Relaxed surfaces of LuCuO2 (P63/mmc)

Miller indices refer to the conventional cell with roughly a = 3.4 Å, c = 11.4 Å. A slab's termination, or an adsorbate's site, needn't be the most stable one. Unless it was free, the lattice is the bulk crystal's, which may come from another functional.

A (11-28) slab (20 Cu, 20 Lu and 40 O atoms), relaxed in r2SCAN:
80
Lattice="5.9359 0 0 0 17.8157 0 0 0 25.6939" pbc="T T F"
O 3.276 1.069 7.856
O 2.66 9.977 7.856
O 1.801 5.854 8.231
O 4.134 14.762 8.231
Cu 4.309 2.551 8.437
Lu 2.46 7.937 8.382
Cu 1.626 11.459 8.437
Lu 3.476 16.845 8.382
O 0.484 8.178 8.925
O 5.452 17.086 8.925
Lu 5.842 6.152 9.137
Lu 0.094 15.059 9.137
Cu 2.2 1.758 9.154
O 4.845 4.165 9.245
Cu 3.736 10.666 9.154
O 1.091 13.073 9.245
O 3.814 6.925 9.748
O 2.122 15.832 9.748
Lu 2.827 4.884 9.903
Lu 3.109 13.792 9.903
Cu 5.322 0.52 10.213
Cu 0.614 9.428 10.213
O 1.776 2.973 10.443
O 4.159 11.881 10.443
O 0.886 5.602 10.927
O 5.05 14.51 10.927
Cu 3.956 8.115 11.133
Cu 1.98 17.023 11.133
Lu 5.826 3.643 11.277
Lu 0.11 12.551 11.277
O 4.945 1.664 11.573
O 0.991 10.572 11.573
O 3.813 4.344 11.912
O 2.123 13.252 11.912
Lu 2.923 2.328 12.258
Lu 3.013 11.236 12.258
Cu 0.846 6.744 12.357
Cu 5.09 15.652 12.357
O 1.993 0.327 12.562
O 3.943 9.235 12.562
O 0.975 2.985 13.132
O 4.961 11.893 13.132
Cu 3.814 5.476 13.337
Cu 2.122 14.384 13.337
Lu 0.045 0.984 13.436
Lu 5.891 9.892 13.436
O 0.845 7.876 13.782
O 5.091 16.784 13.782
O 3.959 1.648 14.121
O 1.977 10.556 14.121
Lu 2.858 8.577 14.417
Lu 3.078 17.484 14.417
Cu 0.988 4.105 14.561
Cu 4.948 13.012 14.561
O 3.854 6.618 14.767
O 2.082 15.525 14.767
O 1.192 0.339 15.251
O 4.744 9.247 15.251
Cu 3.582 2.792 15.481
Cu 2.354 11.7 15.481
Lu 5.795 7.336 15.791
Lu 0.141 16.244 15.791
O 0.846 5.295 15.945
O 5.09 14.203 15.945
O 1.877 8.055 16.449
O 4.059 16.963 16.449
Cu 0.768 1.554 16.54
Cu 5.168 10.462 16.54
Lu 2.874 6.068 16.557
Lu 3.062 14.976 16.557
O 3.452 4.042 16.769
O 2.484 12.95 16.769
Cu 4.594 0.761 17.257
Lu 5.428 4.283 17.312
Cu 1.342 9.669 17.257
Lu 0.508 13.19 17.312
O 4.769 6.366 17.463
O 1.166 15.274 17.463
O 5.628 2.243 17.838
O 0.308 11.151 17.838

A (10-16) slab (14 Cu, 14 Lu and 28 O atoms), relaxed in r2SCAN:
56
Lattice="3.4271 0 0 0 21.1327 0 0 0 25.4988" pbc="T T F"
O 1.596 1.771 7.659
O 0.459 15.323 8.149
Lu 3.311 3.011 8.154
O 2.027 11.81 8.156
O 1.605 4.42 8.391
Lu 2.122 13.91 8.525
Cu 2.74 18.299 8.507
O 3.272 20.064 9.021
Cu 0.039 7.106 9.132
Lu 1.578 0.395 9.263
Lu 0.292 11.102 9.323
Cu 1.006 16.629 9.281
O 0.14 8.868 9.744
O 0.385 13.215 9.747
Cu 1.711 5.482 9.791
O 3.296 1.724 9.898
O 1.611 17.701 10.675
O 1.944 10.882 10.92
Lu 3.341 19.234 11.091
Lu 1.836 8.756 11.218
Cu 0.223 14.172 11.216
O 1.748 6.427 11.347
Cu 3.325 2.746 11.413
O 1.609 20.558 11.399
Cu 1.892 11.856 12.481
O 0.101 8.364 12.621
O 0.025 15.33 12.552
Lu 0.011 6.12 12.734
Lu 1.725 16.686 12.734
O 3.349 3.875 12.848
O 3.425 18.042 12.917
Cu 1.558 0.384 12.988
O 1.702 5.813 14.122
Cu 0.125 9.494 14.056
O 1.841 12.815 14.07
Lu 1.614 3.483 14.251
Cu 3.227 19.2 14.253
Lu 0.109 14.138 14.377
O 1.505 1.358 14.549
O 1.839 15.671 14.794
O 0.154 10.516 15.571
O 3.31 3.371 15.725
Cu 1.739 6.758 15.678
O 3.065 20.157 15.722
Lu 3.158 1.137 16.146
Lu 1.872 11.844 16.206
Cu 2.444 16.744 16.188
Cu 3.411 5.134 16.337
O 0.178 13.308 16.448
Lu 1.328 19.462 16.943
Cu 0.709 15.073 16.962
O 1.845 7.82 17.078
O 1.423 0.43 17.313
Lu 0.139 9.229 17.314
O 2.991 18.05 17.32
O 1.854 10.469 17.81

A (10-12) slab (16 Cu, 16 Lu and 32 O atoms), relaxed in r2SCAN:
64
Lattice="6.8542 0 0 0 12.834 0 0 0 25.8412" pbc="T T F"
O 6.853 9.129 7.943
O 3.416 10.604 8.429
O 1.711 3.641 8.73
O 5.143 3.643 8.728
Cu 2.265 12.047 8.878
Cu 4.576 12.043 8.85
Lu 6.853 2.437 9.11
Lu 3.428 2.47 9.116
Lu 1.635 9.095 9.157
Lu 5.22 9.095 9.162
O 1.683 0.902 9.341
O 5.172 0.893 9.311
Cu 1.684 5.319 9.402
Cu 5.17 5.321 9.404
O 1.701 7.029 10.032
O 5.154 7.031 10.035
O 3.429 9.116 10.622
O 0 9.21 10.605
O 3.443 2.321 11.237
O 6.838 2.322 11.237
Cu 3.416 10.766 11.322
Cu 0.015 10.808 11.377
Lu 5.14 0.865 11.549
Lu 0.002 7.206 11.525
Lu 3.425 7.2 11.496
Lu 1.714 0.922 11.589
O 3.414 12.426 12.029
Cu 6.845 3.922 12.136
O 0.014 12.454 12.06
Cu 3.436 3.913 12.157
O 1.707 7.781 12.849
O 5.148 7.773 12.867
O 3.434 5.533 12.992
O 6.847 5.541 12.974
Cu 1.704 9.4 13.685
Cu 5.15 9.392 13.705
O 1.727 0.887 13.812
O 5.127 0.859 13.782
Lu 1.716 6.113 14.345
Lu 5.138 6.107 14.316
Lu 0 12.448 14.292
Lu 3.426 12.392 14.252
Cu 1.725 2.548 14.519
Cu 5.125 2.505 14.464
O 1.697 10.993 14.604
O 5.156 10.992 14.604
O 5.14 4.104 15.236
O 1.712 4.197 15.22
O 3.439 6.284 15.809
O 6.841 6.282 15.806
Cu 3.457 7.994 16.439
Cu 6.825 7.993 16.438
O 3.458 12.411 16.501
O 6.823 12.42 16.531
Lu 3.506 4.219 16.684
Lu 6.775 4.219 16.679
Lu 1.713 10.844 16.725
Lu 5.141 10.877 16.731
Cu 0.564 1.271 16.991
Cu 2.876 1.267 16.963
O 3.43 9.673 17.111
O 6.852 9.671 17.113
O 1.724 2.709 17.412
O 5.142 4.185 17.898

A (20-23) slab (32 Cu, 32 Lu and 64 O atoms), relaxed in r2SCAN:
128
Lattice="6.8542 0 0 1.7135 24.4374 0 0 0 26.2958" pbc="T T F"
O 5.138 19.121 7.789
Lu 0.009 0.07 7.89
O 6.864 11.983 7.936
O 1.721 19.207 7.902
O 3.435 13.449 8.228
Cu 1.722 20.934 8.428
Lu 3.429 18.079 8.451
Lu 6.857 18.067 8.459
Cu 2.281 14.908 8.557
Cu 4.586 14.907 8.602
Cu 5.139 20.764 8.561
O 1.669 16.593 8.906
O 1.72 22.715 8.88
O 1.57 0.618 8.993
O 5.293 0.614 8.981
O 5.194 16.591 8.957
Lu 5.225 12.098 9.145
O 1.715 6.717 9.184
O 5.145 6.717 9.181
Lu 1.64 12.106 9.153
O 5.146 22.427 9.223
Cu 1.621 2.331 9.57
Cu 5.239 2.327 9.552
Lu 3.431 5.594 9.736
Lu 6.857 5.591 9.735
Cu 1.691 8.429 9.732
Cu 5.171 8.427 9.734
O 1.721 4.085 10.035
O 5.139 4.08 10.014
O 1.709 10.17 10.241
O 5.155 10.168 10.244
Lu 3.502 23.254 10.29
Lu 6.788 23.258 10.289
O 3.438 12.303 10.615
O 6.855 12.392 10.572
O 3.421 18.249 10.568
O 6.868 18.258 10.579
Lu 1.716 16.916 11.147
Cu 3.444 13.995 11.198
Lu 5.146 16.956 11.171
Cu 3.43 19.966 11.175
Cu 6.86 19.972 11.182
Cu 6.845 14.03 11.262
O 1.719 23.876 11.567
O 5.144 23.912 11.605
Lu 3.43 10.484 11.674
Lu 6.86 10.495 11.698
O 3.44 15.705 11.782
O 6.849 15.731 11.812
O 3.419 21.641 11.848
O 6.871 21.648 11.848
O 3.441 5.543 11.864
O 6.847 5.54 11.864
Cu 6.867 1.148 12.165
Cu 3.423 1.167 12.229
Lu 5.145 4.086 12.241
Lu 1.716 4.128 12.267
Cu 3.442 7.219 12.625
Cu 6.846 7.222 12.611
O 6.867 2.838 12.836
O 3.421 2.859 12.867
O 1.709 11.18 12.965
O 5.154 11.173 12.987
Lu 5.145 22.234 13.135
Lu 1.718 22.309 13.109
O 3.44 8.926 13.279
O 6.85 8.933 13.257
O 1.728 17.247 13.376
O 5.136 17.268 13.407
Cu 1.707 12.887 13.619
Cu 5.157 12.884 13.633
Lu 3.433 15.978 13.976
Lu 6.858 16.02 14.003
Cu 1.726 18.94 14.014
Cu 5.137 18.958 14.078
O 5.154 4.375 14.432
O 1.708 14.563 14.379
O 5.156 14.566 14.38
O 3.444 22.903 14.396
O 6.846 22.895 14.396
O 1.709 4.401 14.462
Lu 5.143 9.611 14.546
Lu 1.719 9.622 14.57
O 1.718 20.632 14.638
O 5.144 20.668 14.677
Cu 1.705 6.112 15.046
Cu 5.158 6.076 14.982
Cu 1.719 0.14 15.069
Cu 5.143 0.134 15.062
Lu 6.857 3.15 15.072
Lu 3.433 3.191 15.097
O 1.711 7.803 15.629
O 5.136 1.848 15.664
O 1.728 1.857 15.676
O 5.148 7.714 15.672
O 3.44 9.936 16.002
O 6.848 9.938 16
Lu 3.361 21.29 15.953
Lu 6.928 21.286 15.954
O 3.429 16.021 16.209
O 6.864 16.026 16.23
Cu 3.458 11.677 16.512
Cu 6.832 11.679 16.51
Lu 1.718 14.512 16.508
Lu 5.146 14.515 16.509
Cu 3.528 17.775 16.674
Cu 6.764 17.779 16.692
O 1.717 22.117 17.021
Lu 3.509 8 17.091
Lu 6.778 8.008 17.099
O 3.434 13.39 17.06
O 6.858 13.389 17.062
O 3.48 3.513 17.338
O 6.809 3.515 17.287
O 3.579 19.488 17.251
O 6.711 19.492 17.262
O 5.143 21.828 17.364
Cu 0.563 5.199 17.642
Cu 2.868 5.198 17.687
Cu 1.723 23.78 17.683
Lu 1.72 2.027 17.793
Lu 5.147 2.039 17.784
Cu 5.14 23.609 17.815
O 1.714 6.657 18.015
O 3.428 0.899 18.342
O 5.14 8.123 18.308
Lu 5.14 20.036 18.353
O 6.865 0.985 18.455

A (11-27) slab (36 Cu, 36 Lu and 72 O atoms), relaxed in r2SCAN:
144
Lattice="11.8718 0 0 2.968 16.5334 0 0 0 25.8539" pbc="T T F"
O 3.414 13.987 7.979
O 9.222 14.019 7.992
O 11.015 2.144 8.072
O 4.689 2.064 8.183
Lu 11.857 4.023 8.226
O 2.127 4.947 8.404
Cu 10.295 15.53 8.445
O 9.891 4.594 8.506
Cu 4.449 15.523 8.469
O 4.109 9.854 8.601
Lu 3.458 11.963 8.618
O 9.994 9.904 8.669
Lu 9.356 12.027 8.659
Lu 8.973 2.602 8.88
Cu 1.34 6.603 8.89
Lu 2.968 2.67 8.962
O 7.937 0.638 9.121
O 11.36 12.257 9.12
O 2 0.668 9.195
O 5.408 12.21 9.207
Cu 14.213 14.721 9.239
Cu 8.181 14.827 9.246
Cu 7.513 6.463 9.457
Lu 5.983 10.219 9.525
Lu 11.905 10.266 9.502
O 7.126 3.311 9.656
Cu 3.298 5.695 9.731
O 12.879 8.25 9.654
O 7.037 8.264 9.716
Lu 5.88 1.508 9.755
Cu 9.848 5.841 9.767
Lu 11.82 1.201 9.867
O 0.832 3.164 9.93
O 2.093 11.001 10.032
O 7.987 11.067 10.078
Lu 3.06 8.975 10.309
Lu 8.983 9.103 10.437
Cu 5.303 13.584 10.37
Cu 11.227 13.564 10.353
O 13.676 15.917 10.489
O 7.774 16.09 10.48
O 9.882 2.116 10.739
O 3.901 2.251 10.817
Cu 7.064 4.575 10.888
O 4 6.953 10.896
O 9.933 7.143 11.003
Lu 8.814 0.211 11.199
Cu 0.951 4.481 11.154
Lu 2.93 0.282 11.252
O 4.977 9.667 11.313
O 10.974 9.749 11.333
Cu 13.84 12.28 11.342
Cu 7.879 12.339 11.383
O 4.966 14.85 11.623
O 10.878 14.789 11.636
Lu 5.975 7.714 11.66
Lu 11.934 7.795 11.705
O 0.885 0.912 11.928
O 6.857 0.936 11.881
Cu 9.922 3.386 12.076
Cu 3.843 3.458 12.159
O 6.933 5.797 12.23
O 12.852 5.886 12.292
O 2.061 8.533 12.314
Lu 8.882 15.519 12.309
O 7.913 8.54 12.433
Lu 2.937 15.468 12.354
Cu 5.042 10.933 12.669
Cu 10.98 11.003 12.664
O 7.928 13.532 12.733
O 13.851 13.477 12.699
Lu 2.968 6.588 12.927
Lu 8.904 6.588 12.927
O 12.847 16.178 13.121
Cu 0.894 2.243 13.185
Cu 6.827 2.173 13.19
O 6.925 16.232 13.155
O 9.894 4.636 13.421
O 3.875 4.643 13.54
Lu 5.966 14.242 13.5
Lu 11.894 14.191 13.545
O 4.956 7.29 13.562
O 10.875 7.379 13.624
Cu 2.093 9.718 13.695
Cu 7.886 9.79 13.778
O 5.051 12.265 13.926
O 10.95 12.24 13.973
Lu 5.874 5.381 14.149
Lu 11.832 5.462 14.194
O 3.938 14.86 14.231
O 9.898 14.921 14.218
Cu 9.928 0.837 14.471
Cu 3.968 0.896 14.512
O 6.833 3.427 14.52
O 0.959 3.509 14.541
Lu 3.006 12.894 14.602
Cu 4.985 8.695 14.7
Lu 8.994 12.966 14.655
O 7.874 6.034 14.851
O 1.936 6.223 14.958
Cu 10.743 8.601 14.966
O 2.035 10.925 15.037
O 7.925 11.06 15.115
Lu 8.824 4.073 15.417
O 13.002 13.619 15.374
O 7.099 13.793 15.364
Lu 2.876 4.201 15.545
Cu 3.601 16.126 15.484
Cu 9.549 16.145 15.501
O 9.82 2.109 15.776
O 3.843 2.176 15.822
O 5.104 10.012 15.924
Lu 5.988 11.975 15.987
O 10.771 4.912 16.138
Cu 7.96 7.335 16.087
Cu 2.638 7.482 16.123
Lu 11.928 11.668 16.099
O 4.929 4.926 16.2
O 10.682 9.865 16.198
Lu 11.825 2.957 16.329
Lu 5.903 2.91 16.352
Cu 10.295 6.713 16.397
O 0.528 0.966 16.647
Cu 12.594 14.882 16.608
Cu 6.562 14.989 16.615
O 6.448 0.92 16.734
O 3.936 12.508 16.659
O 9.871 12.539 16.732
Lu 2.968 10.506 16.892
Cu 4.596 6.573 16.964
Lu 8.835 10.574 16.974
Lu 8.452 1.149 17.195
Lu 2.478 1.213 17.236
O 7.814 3.272 17.185
O 1.827 3.322 17.253
O 7.917 8.582 17.348
Cu 4.455 14.186 17.385
Cu 10.48 14.18 17.408
O 3.809 8.229 17.45
Lu 5.951 9.153 17.628
O 13.119 11.112 17.671
O 6.793 11.032 17.782
O 5.49 15.723 17.875
O 11.554 15.691 17.862

A (10-11) slab (16 Cu, 16 Lu and 32 O atoms), relaxed in r2SCAN:
64
Lattice="6.8542 0 0 1.7135 11.7595 0 0 0 26.7275" pbc="T T F"
Lu 6.852 0.087 7.906
O 5.141 6.638 8.327
O 1.714 6.709 8.405
Cu 1.714 8.457 8.803
O 1.569 0.774 8.905
O 5.286 0.778 8.911
Cu 5.14 8.331 8.962
Lu 3.43 5.689 9.157
Lu 6.851 5.692 9.159
O 1.713 10.242 9.168
Cu 1.612 2.513 9.367
Cu 5.245 2.514 9.391
O 5.14 10.032 9.5
O 1.716 4.281 9.708
O 5.139 4.279 9.745
Lu 3.497 10.964 10.47
Lu 6.784 10.963 10.47
O 3.421 5.98 11.269
O 6.861 5.981 11.273
Cu 3.419 7.748 11.71
Cu 6.863 7.748 11.715
O 1.713 11.726 11.671
O 5.14 11.756 11.712
Lu 1.713 4.655 11.906
Lu 5.141 4.686 11.924
Cu 6.846 1.722 12.13
Cu 3.435 1.738 12.203
O 3.409 9.5 12.164
O 6.873 9.5 12.165
O 6.848 3.474 12.644
O 3.434 3.494 12.669
Lu 1.714 10.307 13.349
Lu 5.14 10.216 13.378
O 1.707 5.269 14.059
O 5.147 5.289 14.084
Cu 1.706 7.025 14.524
Cu 5.148 7.041 14.597
O 3.446 11.023 14.563
O 6.836 11.023 14.562
Lu 3.427 4.108 14.821
Lu 6.854 4.077 14.803
Cu 1.722 1.015 15.017
Cu 5.131 1.015 15.013
O 1.714 8.767 15.015
O 5.141 8.796 15.056
O 1.72 2.783 15.458
O 5.134 2.783 15.455
Lu 3.357 9.559 16.258
Lu 6.925 9.559 16.257
O 3.425 4.482 17.02
O 6.856 4.484 16.983
O 1.714 10.49 17.228
Cu 6.75 6.249 17.336
Cu 3.529 6.25 17.36
Lu 1.71 3.075 17.571
Lu 5.144 3.071 17.569
O 5.142 10.281 17.56
Cu 6.854 0.432 17.765
O 3.571 7.99 17.822
O 6.709 7.985 17.817
Cu 3.427 0.306 17.924
O 3.427 2.055 18.323
O 6.854 2.125 18.4
Lu 5.143 8.676 18.822

A (0001) slab (4 Cu, 4 Lu and 8 O atoms), relaxed in r2SCAN:
16
Lattice="3.4271 0 0 0 5.9359 0 0 0 26.6188" pbc="T T F"
Cu 1.714 5.303 8.565
O 0 4.312 9.265
O 1.714 1.12 9.503
Lu 1.714 3.155 10.312
Lu 0 0.237 10.65
O 0 2.304 11.441
O 1.714 5.055 11.556
Cu 0 2.202 13.257
Cu 1.714 5.17 13.362
O 0 2.087 15.063
O 1.714 5.272 15.178
Lu 1.714 3.205 15.969
Lu 0 0.187 16.307
O 0 4.088 17.115
O 1.714 1.344 17.354
Cu 0 2.335 18.054
